Relaxed surfaces of HfN (Fm-3m)

Miller indices refer to the conventional cell with roughly a = 4.5 Å. A slab's termination, or an adsorbate's site, needn't be the most stable one. Unless it was free, the lattice is the bulk crystal's, which may come from another functional.

A (100) slab with H added as an adsorbate (HHf16N16), relaxed in r2SCAN with the first 16 atoms held:
33
Lattice="6.3998 0 0 0 6.3998 0 0 0 21.788" pbc="T T F"
N 1.6 1.6 6.217
N 4.8 1.6 6.217
N 1.6 4.8 6.217
N 4.8 4.8 6.217
Hf 0 0 6.35
Hf 3.2 0 6.35
Hf 0 3.2 6.35
Hf 3.2 3.2 6.35
N 0 0 8.442
N 3.2 0 8.442
N 0 3.2 8.442
N 3.2 3.2 8.442
Hf 1.6 1.6 8.569
Hf 4.8 1.6 8.569
Hf 1.6 4.8 8.569
Hf 4.8 4.8 8.569
Hf 0.019 0.019 10.705
Hf 3.181 0.019 10.705
Hf 0.019 3.181 10.705
Hf 3.181 3.181 10.705
N 1.6 1.6 10.852
N 4.8 1.6 10.854
N 1.6 4.8 10.854
N 4.8 4.8 10.855
Hf 4.799 1.6 12.934
Hf 1.6 4.799 12.934
Hf 4.8 4.8 12.913
N 3.206 3.206 13.025
N 6.394 3.206 13.025
N 3.206 6.394 13.025
N 6.394 6.394 13.026
Hf 1.6 1.6 13.164
H 1.6 1.6 15.061

A (100) slab with H added as an adsorbate (HHf16N16), relaxed in r2SCAN with the first 16 atoms held:
33
Lattice="6.3998 0 0 0 6.3998 0 0 0 21.788" pbc="T T F"
N 1.6 1.6 6.217
N 4.8 1.6 6.217
N 1.6 4.8 6.217
N 4.8 4.8 6.217
Hf 0 0 6.35
Hf 3.2 0 6.35
Hf 0 3.2 6.35
Hf 3.2 3.2 6.35
N 0 0 8.442
N 3.2 0 8.442
N 0 3.2 8.442
N 3.2 3.2 8.442
Hf 1.6 1.6 8.569
Hf 4.8 1.6 8.569
Hf 1.6 4.8 8.569
Hf 4.8 4.8 8.569
Hf 0.016 0 10.694
Hf 3.184 0 10.694
Hf 0.038 3.2 10.71
Hf 3.162 3.2 10.71
N 4.8 1.612 10.845
N 4.8 4.788 10.845
N 1.6 1.599 10.927
N 1.6 4.801 10.927
N 3.288 0 12.913
N 6.312 0 12.913
Hf 4.8 1.604 12.911
Hf 4.8 4.796 12.911
Hf 1.6 1.527 13.083
N 0.003 3.2 13.091
N 3.197 3.2 13.091
Hf 1.6 4.873 13.083
H 1.6 0 14.631
